Relaxed structures from a DFT study of F on O's site in amorphous In-Zn oxide (In:Zn = 1:2)

They can include metastable forms and reference structures, such as a clean host or a free molecule. Learned potentials proposed many of the starting structures, and made any amorphous part.

A periodic cell (FIn24O83Zn48, charge +1), relaxed in r2SCAN:
156
Lattice="12.4378 0 0 0 12.4378 0 0 0 12.4378" pbc="T T T"
O 12.381 1.995 0.092
In 2.234 2.306 0.115
In 11.497 8.317 0.222
In 12.392 12.218 0.158
O 2.063 0.176 0.256
O 10.285 12.112 0.445
O 6.52 0.906 0.723
O 4.599 10.713 0.862
Zn 8.413 1.57 1.038
Zn 10.417 5.469 1.113
O 7.686 10.072 1.055
Zn 6.378 11.51 1.396
O 3.725 3.009 1.488
Zn 5.864 2.955 1.453
F 8.488 4.732 1.504
Zn 6.507 6.414 1.574
O 9.903 7.404 1.552
Zn 2.949 11.619 1.604
O 1.634 5.948 1.692
Zn 1.757 7.968 1.821
Zn 11.76 2.469 1.876
O 4.564 7.441 1.925
In 3.668 5.277 1.959
O 12.324 8.47 2.128
Zn 4.103 9.331 2.241
O 10.042 1.679 2.302
O 5.69 4.829 2.272
O 12.306 11.936 2.338
O 11.165 4.347 2.422
O 2.235 9.898 2.376
Zn 10.288 12.147 2.439
O 7.476 2.508 2.595
In 8.549 8.986 2.603
O 1.115 2.592 2.709
Zn 0.381 10.175 3.01
O 7.207 7.467 3.068
O 3.066 0.347 3.241
In 9.226 3.504 3.222
Zn 11.117 7.425 3.245
Zn 1.066 0.647 3.319
In 0.733 4.797 3.329
O 6.186 12.088 3.261
O 9.26 10.855 3.423
In 3.233 2.53 3.599
O 2.847 4.676 3.848
Zn 6.53 1.493 3.933
Zn 5.493 7.836 3.908
O 4.747 9.605 4.093
Zn 4.512 11.68 4.062
Zn 6.115 4.622 4.179
O 9.62 8.016 4.271
O 5.21 2.845 4.393
O 12.259 6.434 4.394
O 8.108 4.869 4.48
Zn 7.379 11.347 4.569
Zn 8.184 6.826 4.822
O 11.989 9.725 4.751
O 2.588 7.743 4.945
O 9.991 2.695 5.038
O 5.304 6.294 5.033
O 0.535 0.64 5.162
Zn 0.725 8.156 5.2
O 0.309 3.971 5.287
Zn 3.332 5.988 5.29
O 7.686 9.684 5.34
In 9.886 9.854 5.289
Zn 11.854 2.197 5.363
O 7.411 0.673 5.494
Zn 9.275 1.01 5.456
O 2.88 2.129 5.742
In 3.521 9.46 5.846
Zn 12.296 11.389 5.854
O 4.193 11.674 5.937
Zn 2.443 0.21 5.995
O 10.243 11.916 5.998
Zn 8.403 3.917 6.131
O 1.76 10.673 6.102
Zn 4.706 2.96 6.323
In 11.775 5.564 6.343
In 1.693 3.506 6.838
O 6.342 4.201 6.757
O 3.439 4.743 6.84
O 7.744 7.106 6.776
Zn 5.995 6.147 6.871
O 12.434 7.492 6.914
O 9.965 4.859 7.147
O 12.058 2.308 7.337
In 7.332 9.233 7.304
O 9.783 9.479 7.404
Zn 7.157 0.946 7.512
O 8.414 2.542 7.506
O 5.175 9.692 7.633
O 5.143 1.518 7.749
O 2.653 8.559 7.669
O 12.155 11.473 7.925
O 0.712 5.099 8
O 7.683 11.516 7.986
In 4.679 11.829 7.965
Zn 11.304 8.462 8.088
In 9.889 11.615 8.084
Zn 8.818 6.163 8.155
In 1.6 10.349 8.202
In 10.327 2.992 8.261
Zn 1.377 7.036 8.267
O 2.567 12.279 8.353
In 0.449 0.901 8.632
O 5.329 6.728 8.621
O 1.874 2.523 8.749
In 6.655 3.555 8.706
Zn 3.766 5.424 8.654
Zn 3.736 2.153 9.126
O 10.218 7.118 9.12
In 4.114 8.412 9.107
O 10.307 1.052 9.211
O 7.473 8.865 9.419
O 0.341 9.062 9.358
O 4.666 3.888 9.458
O 7.723 5.176 9.571
O 7.076 1.785 9.681
Zn 0.859 3.982 9.65
O 2.612 6.626 9.723
Zn 9.389 8.774 9.739
Zn 7.065 10.831 9.742
O 11.303 3.882 9.963
O 9.983 10.66 9.974
O 5.277 11.642 10.043
Zn 11.881 10.696 10.149
Zn 6.574 7.143 10.172
O 2.875 10.234 10.239
Zn 8.782 1.111 10.398
Zn 11.001 5.849 10.366
O 0.541 12.347 10.463
Zn 2.575 12.231 10.654
O 5.134 8.503 10.937
O 3.738 1.443 10.979
Zn 1.506 9.167 11.112
O 7.761 12.024 11.094
In 5.87 1.032 11.204
Zn 4.65 4.266 11.321
O 1.774 3.982 11.351
Zn 4.559 10.348 11.399
Zn 10.989 2.717 11.472
In 7.968 4.405 11.615
O 12.259 6.675 11.617
O 9.653 8.732 11.707
O 9.103 2.53 11.834
O 9.7 5.563 11.794
In 1.821 6.037 11.773
O 6.198 3.357 11.966
O 12.423 10.097 12.017
In 9.063 10.74 12.028
O 6.982 6.451 12.086
O 3.902 5.654 12.295
Zn 8.68 7.246 12.347
Zn 4.336 7.575 12.381
O 2.368 8.037 12.375

A periodic cell (FIn24O83Zn48, charge +1), relaxed in HSE06:
156
Lattice="12.4378 0 0 0 12.4378 0 0 0 12.4378" pbc="T T T"
O 12.384 1.994 0.105
In 2.236 2.307 0.087
In 11.496 8.326 0.211
In 12.401 12.22 0.162
O 2.06 0.191 0.253
O 10.313 12.082 0.439
O 6.51 0.912 0.706
O 4.599 10.718 0.858
Zn 8.396 1.603 1.027
O 7.711 10.092 1.067
Zn 10.393 5.485 1.155
Zn 5.861 2.975 1.449
Zn 6.375 11.517 1.397
O 3.687 3.008 1.485
F 8.491 4.728 1.518
Zn 6.471 6.432 1.562
O 9.906 7.421 1.555
Zn 2.949 11.626 1.599
O 1.623 5.934 1.695
Zn 1.744 7.959 1.8
Zn 11.756 2.474 1.881
In 3.644 5.263 1.945
O 4.553 7.445 1.909
O 12.318 8.471 2.11
Zn 4.101 9.336 2.237
O 10.027 1.676 2.289
O 5.661 4.84 2.261
O 12.317 11.939 2.338
O 11.157 4.343 2.439
O 2.234 9.892 2.359
Zn 10.295 12.143 2.426
O 7.469 2.518 2.597
In 8.55 8.991 2.603
O 1.084 2.597 2.778
Zn 0.382 10.17 2.999
O 7.201 7.484 3.054
O 3.066 0.352 3.242
In 9.228 3.486 3.23
Zn 1.066 0.646 3.338
In 0.724 4.794 3.343
Zn 11.126 7.455 3.263
O 6.178 12.081 3.268
O 9.262 10.852 3.428
In 3.217 2.534 3.6
O 2.839 4.676 3.836
Zn 6.526 1.49 3.926
Zn 5.485 7.83 3.901
O 4.723 9.592 4.1
Zn 4.508 11.674 4.074
Zn 6.118 4.618 4.159
O 9.607 8.03 4.263
O 5.198 2.842 4.377
O 12.245 6.422 4.403
O 8.112 4.856 4.479
Zn 7.407 11.358 4.557
O 11.978 9.712 4.742
Zn 8.182 6.822 4.81
O 10.007 2.683 5.03
O 5.317 6.289 5.031
O 2.585 7.737 4.977
O 0.543 0.629 5.184
Zn 0.719 8.146 5.22
O 0.33 3.981 5.312
Zn 3.348 5.978 5.279
In 9.881 9.852 5.292
Zn 11.879 2.209 5.381
O 7.694 9.701 5.36
O 7.425 0.685 5.481
Zn 9.288 1.008 5.477
O 2.88 2.137 5.737
In 3.497 9.46 5.841
Zn 12.289 11.377 5.859
O 4.165 11.649 5.947
Zn 2.434 0.21 6.006
O 10.243 11.903 6.008
Zn 8.418 3.915 6.136
O 1.742 10.644 6.111
Zn 4.715 2.952 6.313
In 11.791 5.552 6.358
In 1.718 3.514 6.842
O 6.352 4.185 6.772
O 3.451 4.743 6.842
O 7.752 7.108 6.775
Zn 6.015 6.133 6.868
O 12.435 7.472 6.928
O 9.985 4.852 7.15
In 7.341 9.234 7.305
O 12.055 2.305 7.357
O 9.794 9.48 7.4
Zn 7.155 0.946 7.498
O 8.423 2.538 7.513
O 5.192 9.702 7.647
O 5.139 1.486 7.739
O 2.67 8.576 7.683
O 12.159 11.479 7.936
O 0.731 5.092 7.996
O 7.702 11.526 7.98
In 4.661 11.817 7.968
Zn 11.307 8.455 8.091
In 9.895 11.608 8.087
Zn 8.833 6.16 8.153
In 1.598 10.349 8.202
In 10.328 2.983 8.267
Zn 1.391 7.034 8.268
O 2.558 12.268 8.337
In 0.457 0.895 8.62
O 5.343 6.731 8.622
O 1.882 2.512 8.734
In 6.67 3.553 8.712
Zn 3.787 5.422 8.657
Zn 3.749 2.156 9.124
O 10.214 7.125 9.132
In 4.136 8.411 9.088
O 10.287 1.048 9.202
O 0.343 9.079 9.35
O 7.473 8.874 9.411
O 4.685 3.885 9.459
Zn 0.849 3.961 9.635
O 7.754 5.141 9.567
O 7.052 1.79 9.688
O 2.622 6.62 9.72
Zn 9.384 8.782 9.746
Zn 7.069 10.851 9.722
O 11.295 3.878 9.958
O 9.986 10.66 9.97
O 5.276 11.646 10.038
Zn 11.884 10.711 10.149
Zn 6.568 7.177 10.185
O 2.868 10.256 10.249
Zn 8.765 1.114 10.389
Zn 10.992 5.849 10.382
O 0.532 12.375 10.462
Zn 2.559 12.237 10.652
O 5.109 8.502 10.927
O 3.742 1.443 10.975
Zn 1.505 9.168 11.101
O 7.764 12.016 11.097
In 5.866 1.019 11.198
O 1.745 3.978 11.349
Zn 4.681 4.275 11.32
Zn 4.554 10.347 11.392
Zn 10.994 2.705 11.467
In 7.984 4.413 11.606
O 12.265 6.697 11.607
O 9.655 8.746 11.715
O 9.103 2.536 11.82
O 9.705 5.558 11.816
In 1.808 6.026 11.762
O 6.223 3.383 11.977
O 12.427 10.099 12.011
In 9.067 10.747 12.025
O 6.991 6.468 12.076
O 3.881 5.638 12.29
Zn 8.697 7.245 12.353
Zn 4.301 7.56 12.363
O 2.349 8.017 12.359

A periodic cell (FIn24O83Zn48, charge -1), relaxed in r2SCAN:
156
Lattice="12.4378 0 0 0 12.4378 0 0 0 12.4378" pbc="T T T"
In 12.363 12.293 0.066
O 2.019 0.362 0.238
O 12.248 2.111 0.19
O 10.243 12.315 0.173
In 11.484 8.395 0.374
In 1.958 2.476 0.474
O 6.57 0.946 0.764
O 4.519 10.797 0.797
O 7.46 10.112 0.987
Zn 8.457 1.455 1.221
Zn 10.496 5.682 1.241
Zn 6.284 11.577 1.381
Zn 5.854 2.986 1.496
Zn 6.801 6.221 1.545
O 10.223 9.784 1.48
Zn 2.871 11.713 1.537
O 3.708 3.034 1.576
O 1.601 5.784 1.63
F 8.503 5.002 1.683
Zn 1.946 7.893 1.865
Zn 11.59 2.236 2.032
In 3.662 5.258 1.964
O 4.2 7.51 2.014
O 0.093 8.305 2.223
Zn 4.089 9.487 2.23
Zn 10.329 11.751 2.199
O 12.333 11.934 2.244
O 5.683 4.897 2.342
O 11.102 4.167 2.38
O 2.231 10.038 2.359
O 9.97 1.327 2.644
O 1.102 2.55 2.632
O 7.504 2.599 2.611
In 8.481 9.195 2.553
O 7.186 7.54 2.946
Zn 0.352 10.123 2.918
Zn 11.066 7.271 3.062
O 3.027 0.396 3.238
In 9.21 3.612 3.261
In 0.665 4.75 3.303
O 6.067 12.116 3.258
Zn 1.041 0.581 3.367
O 9.057 11.078 3.559
In 3.219 2.534 3.668
Zn 5.402 7.773 3.742
Zn 6.52 1.503 3.885
O 2.793 4.669 3.869
O 9.625 8.074 4.073
O 4.741 9.602 4.092
Zn 4.399 11.688 4.062
Zn 6.108 4.644 4.253
O 5.213 2.847 4.398
O 12.17 6.375 4.394
O 8.095 4.94 4.534
Zn 7.232 11.297 4.569
Zn 9.456 0.739 4.652
Zn 8.181 6.922 4.738
O 12.003 9.758 4.724
O 9.89 2.675 5.04
O 5.271 6.337 5.029
O 2.541 7.751 4.958
Zn 0.648 8.111 5.113
O 0.523 0.703 5.188
In 9.888 9.88 5.225
O 7.582 0.678 5.292
O 0.303 3.917 5.282
Zn 3.299 5.995 5.291
O 7.672 9.64 5.33
Zn 11.731 2.182 5.435
O 2.935 2.112 5.821
Zn 12.339 11.405 5.847
In 3.53 9.449 5.856
O 10.299 11.933 5.942
O 4.31 11.695 5.961
Zn 8.461 3.833 6.106
O 1.823 10.746 6.139
Zn 2.526 0.219 6.171
Zn 4.731 2.974 6.345
In 11.783 5.525 6.365
O 6.331 4.197 6.717
O 7.774 7.092 6.728
O 3.42 4.735 6.826
Zn 6.022 6.144 6.846
In 1.676 3.483 6.854
O 0.009 7.468 6.89
Zn 7.356 0.897 7.188
O 9.974 4.811 7.157
In 7.341 9.181 7.287
O 9.819 9.475 7.343
O 11.987 2.373 7.373
O 8.36 2.546 7.575
O 5.207 9.64 7.613
O 2.676 8.601 7.694
O 5.412 1.529 7.796
O 7.704 11.527 7.936
O 12.2 11.502 7.925
O 0.742 5.093 8.016
In 9.913 11.603 8.026
In 4.869 11.805 7.977
Zn 8.814 6.122 8.118
Zn 11.334 8.47 8.059
Zn 1.392 7.072 8.258
In 1.683 10.438 8.261
O 2.776 12.323 8.326
In 10.253 2.986 8.354
Zn 3.783 5.394 8.646
O 5.337 6.702 8.597
In 0.249 0.962 8.721
In 6.621 3.431 8.652
O 1.832 2.464 8.755
Zn 3.709 2.04 9.095
O 10.242 7.073 9.069
In 4.147 8.385 9.116
O 10.371 1.004 9.234
O 0.386 9.077 9.312
O 4.622 3.813 9.414
O 7.491 8.826 9.383
O 7.699 5.162 9.503
Zn 0.895 3.958 9.675
O 2.632 6.614 9.702
Zn 9.403 8.716 9.716
Zn 7.241 10.813 9.755
O 9.979 10.593 9.948
O 11.351 3.89 9.976
O 5.446 11.586 10.026
O 7.438 2.209 10.132
Zn 11.876 10.638 10.148
Zn 6.594 7.031 10.157
O 2.897 10.284 10.261
Zn 11.044 5.886 10.378
O 0.605 12.308 10.437
Zn 2.645 12.32 10.705
Zn 9.116 1.013 10.76
O 3.949 1.358 10.898
O 5.159 8.453 10.957
Zn 1.527 9.189 11.136
O 7.865 11.999 11.125
In 6.035 1.044 11.194
Zn 4.398 4.083 11.318
O 1.884 3.953 11.368
In 7.888 4.119 11.443
Zn 4.639 10.344 11.355
O 12.285 6.783 11.566
Zn 10.925 3.191 11.741
O 9.624 8.522 11.658
O 9.813 5.196 11.831
In 1.815 6.056 11.772
O 7.066 6.297 12.025
O 0.013 10.116 12.004
O 9.171 2.513 12.148
O 6.03 3.409 12.067
Zn 8.836 6.923 12.135
In 9.108 10.597 12.152
O 3.905 5.643 12.296
Zn 4.352 7.546 12.422
O 2.391 8.036 12.368

A periodic cell (FIn24O83Zn48, charge -1), relaxed in HSE06:
156
Lattice="12.4378 0 0 0 12.4378 0 0 0 12.4378" pbc="T T T"
In 12.354 12.292 0.085
O 2.001 0.391 0.249
O 12.233 2.09 0.215
O 10.243 12.292 0.209
In 11.477 8.404 0.374
In 1.927 2.499 0.489
O 6.562 0.95 0.741
O 4.521 10.802 0.793
O 7.48 10.131 1.014
Zn 8.464 1.467 1.185
Zn 10.506 5.661 1.251
Zn 6.281 11.583 1.39
Zn 5.864 2.998 1.496
Zn 6.8 6.216 1.54
O 10.223 9.765 1.494
Zn 2.881 11.733 1.527
O 3.689 3.044 1.568
O 1.597 5.774 1.639
F 8.499 4.999 1.691
Zn 1.934 7.882 1.844
Zn 11.578 2.239 2.045
In 3.647 5.253 1.957
O 4.183 7.514 2.003
O 0.094 8.308 2.212
Zn 4.071 9.489 2.228
Zn 10.331 11.744 2.212
O 5.661 4.911 2.336
O 2.228 10.056 2.34
O 12.336 11.941 2.256
O 11.095 4.161 2.412
O 9.957 1.33 2.649
O 1.099 2.56 2.643
O 7.514 2.594 2.6
In 8.491 9.189 2.557
O 7.184 7.549 2.942
Zn 0.354 10.121 2.913
Zn 11.074 7.294 3.08
O 3.038 0.411 3.236
In 9.207 3.598 3.271
In 0.667 4.75 3.314
O 6.068 12.113 3.269
Zn 1.056 0.587 3.369
O 9.062 11.056 3.569
In 3.224 2.542 3.661
Zn 5.395 7.774 3.734
Zn 6.532 1.501 3.879
O 2.795 4.668 3.862
O 9.616 8.077 4.085
O 4.715 9.596 4.095
Zn 4.402 11.689 4.073
Zn 6.105 4.646 4.239
O 5.214 2.844 4.383
O 12.173 6.363 4.401
O 8.093 4.923 4.532
Zn 7.255 11.308 4.573
Zn 9.461 0.743 4.663
Zn 8.178 6.914 4.735
O 11.998 9.746 4.721
O 9.909 2.672 5.04
O 5.282 6.337 5.03
O 2.545 7.748 4.998
Zn 0.649 8.105 5.132
O 0.536 0.692 5.192
In 9.887 9.874 5.229
O 7.589 0.69 5.295
O 0.328 3.92 5.294
Zn 3.315 5.988 5.285
Zn 11.759 2.19 5.447
O 7.676 9.65 5.351
O 2.935 2.12 5.806
Zn 12.337 11.394 5.844
In 3.516 9.454 5.857
O 10.306 11.922 5.938
O 4.285 11.68 5.97
Zn 8.474 3.828 6.108
O 1.812 10.72 6.145
Zn 2.507 0.217 6.169
Zn 4.742 2.955 6.335
In 11.802 5.513 6.366
O 6.334 4.18 6.731
O 7.776 7.089 6.733
O 3.43 4.733 6.832
Zn 6.038 6.126 6.848
In 1.701 3.485 6.856
O 0.011 7.447 6.901
O 9.995 4.811 7.147
Zn 7.355 0.895 7.196
In 7.338 9.173 7.284
O 9.836 9.474 7.335
O 12.002 2.372 7.386
O 8.369 2.548 7.584
O 5.211 9.644 7.613
O 2.685 8.616 7.712
O 5.399 1.512 7.788
O 7.736 11.532 7.929
O 12.207 11.513 7.927
O 0.754 5.081 8.001
In 9.927 11.592 8.014
In 4.83 11.804 7.981
Zn 8.829 6.114 8.12
Zn 11.339 8.461 8.061
In 10.263 2.981 8.332
Zn 1.406 7.064 8.254
In 1.678 10.437 8.261
O 2.748 12.312 8.308
Zn 3.799 5.389 8.648
O 5.356 6.698 8.608
In 0.258 0.957 8.713
In 6.633 3.42 8.653
O 1.84 2.463 8.751
Zn 3.717 2.06 9.124
O 10.234 7.085 9.078
In 4.166 8.373 9.091
O 10.36 1.005 9.202
O 0.381 9.101 9.307
O 4.647 3.819 9.435
O 7.491 8.826 9.368
O 7.735 5.107 9.495
Zn 0.87 3.947 9.658
O 2.637 6.601 9.696
Zn 9.4 8.731 9.723
Zn 7.253 10.82 9.726
O 9.98 10.604 9.933
O 11.321 3.891 9.954
O 5.45 11.565 10.002
O 7.378 2.159 10.118
Zn 6.591 7.088 10.183
Zn 11.872 10.659 10.152
O 2.869 10.321 10.282
Zn 11.031 5.892 10.39
O 0.573 12.343 10.45
Zn 9.06 1.011 10.685
Zn 2.61 12.331 10.723
O 3.965 1.32 10.888
O 5.121 8.458 10.942
Zn 1.51 9.191 11.128
O 7.865 11.974 11.129
In 6.026 0.982 11.183
Zn 4.545 4.167 11.319
Zn 4.612 10.347 11.343
O 1.738 3.965 11.405
In 7.942 4.129 11.421
O 12.279 6.806 11.557
Zn 10.949 3.142 11.701
O 9.618 8.548 11.661
O 9.808 5.204 11.838
In 1.787 6.045 11.768
O 7.074 6.356 12.017
O 0.002 10.125 12.006
O 9.181 2.495 12.085
O 6.118 3.481 12.101
Zn 8.857 6.938 12.171
In 9.111 10.6 12.17
O 3.872 5.634 12.291
Zn 4.314 7.541 12.406
O 2.365 8.018 12.35

A periodic cell (In24O84Zn48), relaxed in r2SCAN:
156
Lattice="12.4378 0 0 0 12.4378 0 0 0 12.4378" pbc="T T T"
O 2.066 7.975 0.011
In 0.031 12.085 0.109
O 12.361 1.859 0.17
Zn 8.581 6.73 0.195
O 10.337 12.139 0.151
In 11.488 8.424 0.306
O 2.106 0.106 0.371
In 2.086 2.337 0.472
Zn 10.925 5.247 0.749
O 6.612 0.976 0.827
O 7.482 10.106 0.999
O 4.489 10.729 0.962
Zn 8.537 1.483 1.226
Zn 6.301 11.573 1.367
O 10.268 9.735 1.523
O 3.79 3.082 1.628
Zn 5.992 3.313 1.647
O 1.572 5.712 1.679
Zn 6.205 6.781 1.768
Zn 2.852 11.538 1.801
Zn 11.576 2.132 1.935
O 9.52 6.162 1.925
O 4.277 7.48 1.853
In 3.652 5.256 1.963
Zn 1.827 7.746 2.12
O 11.256 4.049 2.229
O 12.31 8.098 2.221
Zn 10.328 11.681 2.171
Zn 4.209 9.327 2.314
O 12.387 11.805 2.285
O 7.766 2.86 2.488
O 5.685 5.058 2.543
In 8.498 9.188 2.548
O 10.024 1.16 2.616
O 1.172 2.507 2.6
O 2.225 9.816 2.721
Zn 0.206 9.97 2.867
Zn 10.769 7.142 3.051
In 9.331 4.119 3.166
O 7.079 7.786 3.151
Zn 1.029 0.588 3.333
O 6.136 12.141 3.255
O 3.032 0.366 3.375
In 0.696 4.654 3.352
Zn 6.755 1.56 3.636
In 3.28 2.558 3.649
O 9.03 10.98 3.607
O 2.856 4.69 3.912
O 9.576 8.146 4.211
O 4.58 9.748 4.209
Zn 4.529 11.769 4.223
O 5.346 2.753 4.314
O 11.817 6.116 4.325
O 2.102 7.511 4.364
Zn 6.033 4.732 4.527
Zn 9.583 0.934 4.609
O 8.084 5.053 4.556
Zn 5.928 8.406 4.641
Zn 7.324 11.386 4.6
O 12.008 9.736 4.73
O 10.012 2.892 4.879
Zn 8.213 6.955 4.867
Zn 0.215 7.862 4.907
In 2.753 9.329 5.109
O 0.539 0.794 5.165
O 7.704 0.785 5.189
Zn 3.348 6.158 5.18
O 5.254 6.656 5.222
In 9.943 9.953 5.231
O 0.449 3.948 5.384
O 7.282 9.663 5.445
Zn 11.798 2.293 5.502
O 2.975 2.319 5.807
Zn 12.283 11.515 5.798
O 1.783 10.913 5.946
O 10.311 12.005 5.932
Zn 2.443 0.383 6.012
Zn 4.94 1.953 6.047
O 4.434 12.372 6.027
Zn 8.477 3.832 6.058
In 11.69 5.419 6.398
O 6.349 4.37 6.627
O 7.825 7.177 6.838
O 12.436 7.386 6.78
In 1.921 3.759 6.91
O 3.045 5.545 7.027
Zn 6.033 6.271 7.01
Zn 7.5 0.78 7.124
O 9.916 4.749 7.198
O 2.821 8.686 7.272
O 9.856 9.478 7.295
In 7.601 9.273 7.439
O 11.941 2.241 7.456
O 8.339 2.499 7.5
O 5.683 1.513 7.767
Zn 1.58 6.911 7.942
O 12.217 11.531 7.916
Zn 11.335 8.353 8.031
In 1.677 10.361 8.046
O 7.927 11.531 7.988
O 0.557 5.092 8.073
In 10.042 11.599 8.126
O 2.523 12.377 8.139
Zn 8.759 6.051 8.185
In 4.636 12.131 8.156
In 10.188 2.868 8.343
O 5.517 10.203 8.325
In 6.513 3.382 8.494
In 0.651 0.948 8.597
O 5.42 7.017 8.729
O 1.904 2.706 8.774
Zn 3.888 5.739 8.818
In 4.113 8.675 8.994
O 10.259 7.007 9.091
O 0.367 9.069 9.166
O 7.774 4.872 9.411
O 10.226 0.995 9.451
O 7.631 8.849 9.515
Zn 0.557 3.963 9.632
O 4.776 4.225 9.638
O 2.534 6.923 9.705
Zn 6.899 10.807 9.655
Zn 9.504 8.575 9.94
O 2.838 10.167 9.994
O 10.11 10.445 10.019
O 7.138 2.094 10.115
Zn 3.2 3.227 10.13
O 11.112 3.724 10.065
Zn 12.017 10.692 10.077
Zn 10.766 5.706 10.416
Zn 6.515 7.555 10.44
O 4.779 12.139 10.396
O 0.713 12.387 10.438
Zn 8.626 0.803 10.561
Zn 2.718 0.003 10.831
Zn 1.562 8.955 10.862
O 4.972 8.688 11.013
O 7.635 11.713 11.101
In 8.088 3.794 11.212
Zn 11.003 2.121 11.277
O 1.645 3.958 11.3
O 3.554 1.827 11.369
Zn 5.348 5.035 11.414
In 5.665 1.423 11.472
Zn 4.524 10.505 11.463
O 9.485 5.192 11.823
In 1.679 5.978 11.85
O 11.97 6.4 11.923
O 9.522 8.287 11.874
O 0.114 10.002 11.895
O 9.209 2.204 11.987
In 9.086 10.52 12.091
O 6.239 3.543 12.19
O 6.679 6.566 12.169
O 3.797 5.695 12.27
Zn 4.044 7.674 12.327
